Relaxed structures from a DFT study of O2 adsorbed on bare hexagonal La2O3(0001)

They can include metastable forms and reference structures, such as a clean host or a free molecule. Learned potentials proposed many of the starting structures, and made any amorphous part.

A slab (La36O56, net moment 2 μB), relaxed in r2SCAN+rVV10 with the first 45 atoms held:
92
Lattice="11.7859 0 0 -5.893 10.2069 0 0 0 27" pbc="T T F"
O 1.963 1.134 5
O 5.891 1.134 5
O 9.82 1.134 5
O -0.001 4.536 5
O 3.927 4.536 5
O 7.856 4.536 5
O -1.966 7.938 5
O 1.963 7.938 5
O 5.891 7.938 5
La -0.001 2.267 5.603
La 3.928 2.267 5.603
La 7.856 2.267 5.603
La -1.965 5.67 5.603
La 1.963 5.67 5.603
La 5.892 5.67 5.603
La -3.93 9.072 5.603
La -0.001 9.072 5.603
La 3.928 9.072 5.603
O 3.926 0 7.106
O 7.855 0 7.106
O 11.784 0 7.106
O 1.962 3.402 7.106
O 5.891 3.402 7.106
O 9.819 3.402 7.106
O -0.002 6.805 7.106
O 3.926 6.805 7.106
O 7.855 6.805 7.106
La 1.96 1.131 8.585
La 5.888 1.131 8.585
La 9.817 1.131 8.585
La -0.005 4.533 8.585
La 3.924 4.533 8.585
La 7.853 4.533 8.585
La -1.969 7.936 8.585
La 1.96 7.936 8.585
La 5.888 7.936 8.585
O -0.004 2.265 9.241
O 3.924 2.265 9.241
O 7.853 2.265 9.241
O -1.968 5.668 9.241
O 1.96 5.668 9.241
O 5.889 5.668 9.241
O -3.933 9.07 9.241
O -0.004 9.07 9.241
O 3.924 9.07 9.241
O 1.96 1.132 11.029
O 5.887 1.131 11.028
O 9.818 1.131 11.028
O -0.005 4.533 11.027
O 3.925 4.533 11.026
O 7.853 4.534 11.023
O -1.968 7.936 11.027
O 1.96 7.937 11.026
O 5.888 7.936 11.027
La -0.004 2.266 11.684
La 3.924 2.266 11.684
La 7.853 2.267 11.682
La -1.97 5.667 11.682
La 1.96 5.667 11.681
La 5.89 5.667 11.682
La -3.933 9.069 11.683
La -0.004 9.07 11.682
La 3.924 9.07 11.682
O 1.96 3.407 13.159
O 5.895 3.402 13.158
O 9.811 3.402 13.158
O -0.001 6.801 13.164
O 3.921 6.801 13.164
O 7.853 6.8 13.16
O -1.969 10.199 13.162
O 1.96 10.205 13.164
O 5.889 10.2 13.162
La 1.96 1.127 14.667
La 5.891 1.13 14.662
La 9.815 1.131 14.662
La -0.004 4.536 14.662
La 3.924 4.536 14.662
La 7.853 4.533 14.664
La -1.968 7.936 14.664
La 1.96 7.935 14.666
La 5.888 7.936 14.664
O -0.008 2.268 15.256
O 3.928 2.268 15.256
O 7.853 2.265 15.269
O -1.968 5.668 15.266
O 1.96 5.666 15.274
O 5.888 5.668 15.267
O -3.933 9.067 15.266
O -0.004 9.07 15.268
O 3.924 9.07 15.268
O 1.961 1.464 17.668
O 1.962 2.615 18.027

A slab (La36O56, net moment 2 μB), relaxed in r2SCAN+rVV10 with the first 45 atoms held:
92
Lattice="11.7859 0 0 -5.893 10.2069 0 0 0 27" pbc="T T F"
O 1.963 1.134 5
O 5.891 1.134 5
O 9.82 1.134 5
O -0.001 4.536 5
O 3.927 4.536 5
O 7.856 4.536 5
O -1.966 7.938 5
O 1.963 7.938 5
O 5.891 7.938 5
La -0.001 2.267 5.603
La 3.928 2.267 5.603
La 7.856 2.267 5.603
La -1.965 5.67 5.603
La 1.963 5.67 5.603
La 5.892 5.67 5.603
La -3.93 9.072 5.603
La -0.001 9.072 5.603
La 3.928 9.072 5.603
O 3.926 0 7.106
O 7.855 0 7.106
O 11.784 0 7.106
O 1.962 3.402 7.106
O 5.891 3.402 7.106
O 9.819 3.402 7.106
O -0.002 6.805 7.106
O 3.926 6.805 7.106
O 7.855 6.805 7.106
La 1.96 1.131 8.585
La 5.888 1.131 8.585
La 9.817 1.131 8.585
La -0.005 4.533 8.585
La 3.924 4.533 8.585
La 7.853 4.533 8.585
La -1.969 7.936 8.585
La 1.96 7.936 8.585
La 5.888 7.936 8.585
O -0.004 2.265 9.241
O 3.924 2.265 9.241
O 7.853 2.265 9.241
O -1.968 5.668 9.241
O 1.96 5.668 9.241
O 5.889 5.668 9.241
O -3.933 9.07 9.241
O -0.004 9.07 9.241
O 3.924 9.07 9.241
O 1.959 1.131 11.029
O 5.889 1.131 11.026
O 9.817 1.132 11.026
O -0.004 4.533 11.028
O 3.924 4.534 11.026
O 7.852 4.533 11.023
O -1.969 7.937 11.028
O 1.959 7.936 11.026
O 5.889 7.936 11.027
La -0.005 2.265 11.684
La 3.925 2.266 11.683
La 7.853 2.267 11.682
La -1.97 5.667 11.682
La 1.96 5.668 11.682
La 5.89 5.667 11.682
La -3.934 9.07 11.684
La -0.004 9.07 11.682
La 3.925 9.07 11.682
O 3.928 0 13.162
O 1.964 3.402 13.162
O 5.89 3.401 13.16
O 9.811 3.404 13.157
O -0.005 6.801 13.164
O 3.923 6.805 13.164
O 7.854 6.794 13.158
O 1.962 10.202 13.163
O 5.882 10.201 13.159
La 1.963 1.133 14.665
La 5.889 1.131 14.664
La 9.815 1.129 14.661
La -0.005 4.536 14.661
La 3.924 4.535 14.664
La 7.853 4.534 14.664
La -1.967 7.934 14.661
La 1.961 7.936 14.666
La 5.886 7.935 14.661
O -0.009 2.268 15.255
O 3.927 2.267 15.265
O 7.853 2.265 15.266
O -1.968 5.668 15.268
O 1.96 5.668 15.268
O 5.888 5.668 15.266
O -3.934 9.065 15.255
O -0.004 9.069 15.268
O 3.925 9.071 15.274
O 1.696 0.975 17.664
O 0.706 0.402 18.043

A slab (La36O56, net moment 2 μB), relaxed in r2SCAN+rVV10 with the first 45 atoms held:
92
Lattice="11.7859 0 0 -5.893 10.2069 0 0 0 27" pbc="T T F"
O 1.96 1.13 5
O 5.89 1.13 5
O 9.82 1.13 5
O 0 4.54 5
O 3.93 4.54 5
O 7.86 4.54 5
O -1.97 7.94 5
O 1.96 7.94 5
O 5.89 7.94 5
La 0 2.27 5.6
La 3.93 2.27 5.6
La 7.86 2.27 5.6
La -1.96 5.67 5.6
La 1.96 5.67 5.6
La 5.89 5.67 5.6
La -3.93 9.07 5.6
La 0 9.07 5.6
La 3.93 9.07 5.6
O 3.93 0 7.11
O 7.86 0 7.11
O 11.78 0 7.11
O 1.96 3.4 7.11
O 5.89 3.4 7.11
O 9.82 3.4 7.11
O -3.926 6.8 7.11
O 0 6.8 7.11
O 3.93 6.8 7.11
La 1.96 1.13 8.59
La 5.89 1.13 8.59
La 9.82 1.13 8.59
La 0 4.53 8.59
La 3.92 4.53 8.59
La 7.85 4.53 8.59
La -1.97 7.94 8.59
La 1.96 7.94 8.59
La 5.89 7.94 8.59
O 0 2.26 9.24
O 3.92 2.26 9.24
O 7.85 2.26 9.24
O -1.97 5.67 9.24
O 1.96 5.67 9.24
O 5.89 5.67 9.24
O -3.93 9.07 9.24
O 0 9.07 9.24
O 3.92 9.07 9.24
O 1.959 1.129 11.033
O 5.889 1.13 11.032
O 9.818 1.132 11.028
O -0.003 4.531 11.029
O 3.924 4.532 11.028
O 7.852 4.53 11.03
O -1.968 7.938 11.034
O 1.959 7.935 11.035
O 5.89 7.938 11.031
La -0.005 2.263 11.686
La 3.923 2.264 11.685
La 7.854 2.263 11.685
La -1.968 5.666 11.682
La 1.96 5.667 11.685
La 5.888 5.668 11.682
La -3.932 9.07 11.689
La -0.004 9.07 11.687
La 3.924 9.072 11.685
O 3.924 0.005 13.163
O 7.861 0 13.16
O 11.774 -0.001 13.161
O 1.964 3.398 13.166
O 5.883 3.399 13.167
O 9.818 3.398 13.162
O -0.005 6.795 13.164
O 3.926 6.801 13.165
O 7.853 6.796 13.163
La 1.961 1.133 14.665
La 5.887 1.134 14.664
La 9.818 1.13 14.667
La -0.004 4.533 14.666
La 3.925 4.532 14.668
La 7.852 4.534 14.665
La -1.968 7.93 14.667
La 1.963 7.934 14.663
La 5.886 7.934 14.664
O -0.004 2.265 15.269
O 3.924 2.263 15.278
O 7.852 2.265 15.267
O -1.969 5.664 15.269
O 1.961 5.668 15.269
O 5.888 5.667 15.271
O -3.937 9.072 15.256
O 0 9.072 15.256
O 3.924 9.068 15.271
O -1.968 8.282 17.666
O -1.969 9.435 18.019
